Relaxed surfaces of Zn5Te4Se (P3m1)

Miller indices refer to the conventional cell with roughly a = 4.3 Å, c = 35.3 Å. A slab's termination, or an adsorbate's site, needn't be the most stable one. Unless it was free, the lattice is the bulk crystal's, which may come from another functional.

A (11-20) slab (10 Se, 40 Te and 50 Zn atoms), relaxed in r2SCAN+rVV10:
100
Lattice="7.328 0 0 0 34.8023 0 0 0 22.7217" pbc="T T F"
Te 7.188 2.623 6.883
Te 7.192 9.341 6.933
Te 7.211 16.081 6.913
Te 2.578 19.656 6.873
Te 7.21 23.229 6.862
Te 2.585 26.775 6.864
Te 7.2 30.314 6.862
Te 2.568 33.869 6.871
Se 2.439 6.004 7.311
Se 2.45 12.737 7.309
Zn 0.393 0.214 7.583
Zn 2.05 17.251 7.595
Zn 0.416 20.827 7.573
Zn 2.055 24.373 7.574
Zn 0.408 27.913 7.574
Zn 2.043 31.462 7.576
Zn 2.008 3.717 7.7
Zn 2.014 10.45 7.719
Zn 0.345 7.003 7.878
Zn 0.367 13.753 7.87
Zn 6.191 16.985 9.142
Zn 3.614 20.504 9.123
Zn 6.176 24.046 9.125
Zn 3.615 27.588 9.129
Zn 6.172 31.121 9.129
Zn 3.612 34.649 9.14
Te 3.692 2.5 9.225
Zn 6.172 3.438 9.158
Zn 6.188 10.24 9.176
Te 3.703 16.098 9.229
Te 6.119 19.637 9.206
Te 3.675 23.166 9.2
Te 6.115 26.707 9.201
Te 3.668 30.249 9.199
Te 6.113 33.782 9.203
Zn 3.63 6.644 9.33
Te 3.724 9.293 9.258
Zn 3.631 13.439 9.313
Se 6.067 5.909 9.351
Se 6.073 12.704 9.354
Te 7.321 2.515 11.361
Zn 2.47 3.416 11.361
Se 2.42 5.884 11.361
Zn 0.001 6.634 11.361
Te 0.03 9.299 11.361
Zn 2.492 10.245 11.361
Se 2.427 12.707 11.361
Zn 0.004 13.44 11.361
Te 0.012 16.099 11.361
Zn 2.483 17.011 11.361
Te 2.479 19.651 11.361
Zn -0.001 20.533 11.361
Te 7.31 23.18 11.361
Zn 2.466 24.057 11.361
Te 2.483 26.709 11.361
Zn 0 27.591 11.361
Te 7.303 30.241 11.361
Zn 2.455 31.125 11.361
Te 2.47 33.773 11.361
Zn 7.322 34.669 11.361
Se 6.067 5.909 13.371
Zn 3.63 6.644 13.392
Se 6.073 12.704 13.368
Zn 3.631 13.439 13.409
Te 3.692 2.5 13.497
Te 3.724 9.293 13.463
Zn 6.188 10.24 13.546
Te 3.703 16.098 13.493
Te 6.119 19.637 13.516
Te 3.675 23.166 13.522
Te 6.115 26.707 13.52
Te 3.668 30.249 13.523
Te 6.113 33.782 13.519
Zn 6.172 3.438 13.564
Zn 6.191 16.985 13.58
Zn 3.614 20.504 13.599
Zn 6.176 24.046 13.597
Zn 3.615 27.588 13.593
Zn 6.172 31.121 13.593
Zn 3.612 34.649 13.582
Zn 0.345 7.003 14.844
Zn 0.367 13.753 14.852
Zn 2.008 3.717 15.022
Zn 2.014 10.45 15.003
Zn 0.393 0.214 15.139
Zn 2.05 17.251 15.126
Zn 0.416 20.827 15.149
Zn 2.055 24.373 15.148
Zn 0.408 27.913 15.148
Zn 2.043 31.462 15.146
Se 2.439 6.004 15.41
Se 2.45 12.737 15.412
Te 7.188 2.623 15.839
Te 7.192 9.341 15.788
Te 7.211 16.081 15.809
Te 2.578 19.656 15.849
Te 7.21 23.229 15.859
Te 2.585 26.775 15.858
Te 7.2 30.314 15.86
Te 2.568 33.869 15.851

A (10-10) slab (6 Se, 24 Te and 30 Zn atoms), relaxed in r2SCAN+rVV10 with the first 20 atoms held:
60
Lattice="4.2309 0 0 0 34.8023 0 0 0 22.8094" pbc="T T F"
Zn 2.115 0.007 10.794
Te 2.115 2.637 10.794
Zn 2.115 6.724 10.794
Te 2.115 9.365 10.794
Zn 2.115 13.451 10.794
Te 2.115 16.093 10.794
Zn 2.115 20.577 10.794
Te 2.115 23.207 10.794
Zn 2.115 27.693 10.794
Te 2.115 30.323 10.794
Zn 0 3.571 12.015
Se 0 6.021 12.015
Zn 0 10.298 12.015
Se 0 12.749 12.015
Zn 0 17.019 12.015
Te 0 19.649 12.015
Zn 0 24.135 12.015
Te 0 26.765 12.015
Zn 0 31.251 12.015
Te 0 33.882 12.015
Te 0 2.821 6.873
Te 0 9.451 6.904
Te 0 16.149 6.908
Te 0 23.351 6.875
Te 0 30.484 6.875
Zn 0 0.44 7.691
Zn 0 20.97 7.686
Zn 0 28.105 7.691
Zn 0 7.132 7.9
Zn 0 13.831 7.898
Zn 2.115 3.45 8.277
Zn 2.115 10.158 8.276
Zn 2.115 16.882 8.265
Te 2.115 19.618 8.303
Zn 2.115 24.01 8.265
Te 2.115 26.751 8.305
Zn 2.115 31.137 8.266
Te 2.115 33.884 8.302
Se 2.115 5.988 8.46
Se 2.115 12.69 8.46
Zn 0 6.68 14.401
Zn 0 13.481 14.386
Te 0 2.552 14.482
Te 0 9.374 14.504
Te 0 16.181 14.518
Zn 0 20.485 14.54
Te 0 23.216 14.501
Zn 0 27.566 14.547
Te 0 30.297 14.496
Zn 0 34.633 14.556
Zn 2.115 3.898 15.026
Zn 2.115 10.72 15.024
Zn 2.115 17.513 15.135
Zn 2.115 24.559 15.123
Zn 2.115 31.632 15.132
Se 2.115 12.97 15.548
Se 2.115 6.15 15.553
Te 2.115 26.931 15.947
Te 2.115 19.882 15.956
Te 2.115 34.003 15.956

A (11-21) slab (10 Se, 40 Te and 50 Zn atoms), relaxed in r2SCAN+rVV10 with the first 37 atoms held:
100
Lattice="7.328 0 0 3.664 34.8666 0 0 0 24.6581" pbc="T T F"
Te 3.664 23.036 10.49
Zn 6.107 23.962 10.546
Te 6.107 26.588 10.705
Zn 3.664 27.514 10.762
Te 3.664 30.139 10.921
Zn 6.107 31.065 10.978
Te 6.107 33.691 11.137
Zn 3.664 34.617 11.194
Te 7.328 2.375 11.353
Zn 2.443 3.308 11.41
Se 2.443 5.754 11.558
Zn 7.328 6.455 11.601
Te 7.328 9.091 11.761
Zn 2.443 10.023 11.818
Se 2.443 12.469 11.967
Zn 7.328 13.169 12.009
Te 7.328 15.806 12.169
Zn 2.443 16.731 12.226
Te 2.443 19.357 12.385
Zn 7.328 20.282 12.442
Te 7.328 22.908 12.601
Zn 9.771 23.834 12.657
Te 9.771 26.459 12.817
Zn 7.328 27.385 12.873
Te 7.328 30.011 13.033
Zn 9.771 30.937 13.089
Te 9.771 33.562 13.249
Zn 7.328 34.489 13.305
Te 3.664 2.247 13.465
Zn 6.107 3.179 13.521
Se 6.107 5.625 13.67
Zn 3.664 6.326 13.713
Te 3.664 8.963 13.873
Zn 6.107 9.894 13.929
Se 6.107 12.341 14.078
Zn 3.664 13.041 14.121
Te 3.664 15.678 14.281
Te 7.155 2.564 6.868
Te 7.182 9.381 7.333
Se 2.476 6.044 7.526
Zn 1.829 3.763 7.653
Te 7.195 16.12 7.739
Se 2.442 12.759 7.923
Te 2.548 19.709 7.927
Zn 7.702 6.984 8.139
Zn 1.996 10.444 8.184
Te 7.183 23.299 8.222
Te 9.931 26.829 8.443
Zn 2.03 17.253 8.49
Zn 7.693 13.736 8.554
Zn 7.724 20.844 8.714
Te 7.16 30.355 8.665
Te 9.95 33.887 8.862
Zn 9.369 24.386 8.967
Zn 6.221 3.379 9.066
Te 3.67 2.574 9.211
Zn 7.744 27.922 9.173
Zn 9.331 31.482 9.402
Zn 4.066 0.075 9.523
Se 6.098 5.838 9.578
Zn 3.678 6.557 9.554
Zn 6.166 10.134 9.612
Te 3.701 9.214 9.672
Se 6.069 12.59 9.97
Zn 3.63 13.32 9.96
Te 3.684 15.99 10.041
Zn 6.176 16.863 10.024
Te 6.103 19.516 10.247
Zn 3.598 20.369 10.226
Zn 6.153 16.573 14.42
Te 6.095 19.244 14.524
Zn 3.593 20.113 14.649
Te 3.667 22.792 14.754
Zn 6.183 23.635 14.876
Te 6.112 26.325 14.971
Zn 1.937 3.289 15.075
Zn 3.594 27.139 15.093
Zn 7.722 6.613 15.188
Te 3.676 29.822 15.161
Zn 6.156 30.691 15.271
Te 5.934 33.395 15.278
Zn 1.981 10.027 15.506
Zn 10.816 34.573 15.474
Zn 7.734 13.32 15.592
Se 2.455 5.52 15.663
Te 7.077 2.248 15.848
Zn 2.042 16.777 15.982
Se 2.479 12.265 16.086
Te 7.139 8.895 16.168
Zn 7.721 20.329 16.223
Zn 9.373 23.877 16.457
Te 7.191 15.602 16.618
Zn 7.722 27.435 16.663
Te 2.566 19.139 16.85
Zn 9.492 30.908 16.916
Zn 7.796 33.59 16.864
Te 7.201 22.692 17.093
Te 9.888 26.248 17.321
Te 7.238 29.838 17.506
Te 10.039 33.317 17.782

A (01-11) slab (6 Se, 24 Te and 30 Zn atoms), relaxed in r2SCAN+rVV10 with the first 24 atoms held:
60
Lattice="4.2309 0 0 -2.1154 34.9947 0 0 0 26.0327" pbc="T T F"
Zn 0 24.514 10.87
Te 2.115 9.697 11.202
Te 0 20.053 11.339
Zn 2.115 7.07 11.478
Zn 0 17.437 11.615
Te 2.115 3.006 11.906
Se 0 13.191 12.062
Zn 2.115 0.391 12.181
Zn 0 10.753 12.319
Te 0 30.924 12.651
Se 0 6.5 12.766
Zn 0 28.308 12.927
Zn 0 4.063 13.023
Te 0 23.847 13.396
Te 2.115 34.59 13.493
Zn 0 21.231 13.672
Zn 2.115 31.975 13.769
Te 0 16.771 14.141
Te 2.115 27.513 14.238
Zn 0 14.144 14.418
Zn 2.115 24.898 14.514
Te 0 10.081 14.846
Te 2.115 20.437 14.983
Zn 0 7.454 15.122
Te 0 9.431 7.256
Te 0 2.822 7.974
Zn 0 12.006 8.145
Se 2.115 12.933 8.621
Zn 0 7.226 8.661
Zn 2.115 10.279 8.698
Te 2.115 30.746 8.713
Zn 0 0.526 9.05
Se 2.115 6.147 9.195
Zn 2.115 3.52 9.329
Te 2.115 23.66 9.563
Zn 2.115 28.463 9.778
Te 0 34.24 9.785
Zn 0 31.471 10.062
Te 2.115 16.554 10.307
Te 0 27.197 10.521
Zn 2.115 21.36 10.603
Zn 2.115 14.15 11.137
Zn 2.115 11.46 15.297
Zn 2.115 17.762 15.374
Te 0 3.307 15.572
Se 2.115 13.71 15.632
Zn 0 0.592 15.949
Zn 2.115 4.698 15.981
Se 2.115 6.992 16.288
Te 2.115 31.289 16.33
Zn 2.115 28.546 16.682
Zn 0 32.677 16.82
Te 2.115 24.244 17.08
Te 2.115 0.134 17.401
Zn 2.115 21.479 17.413
Zn 0 25.635 17.552
Te 2.115 17.126 17.898
Te 0 28.094 18.133
Zn 0 18.576 18.256
Te 0 21.047 18.869
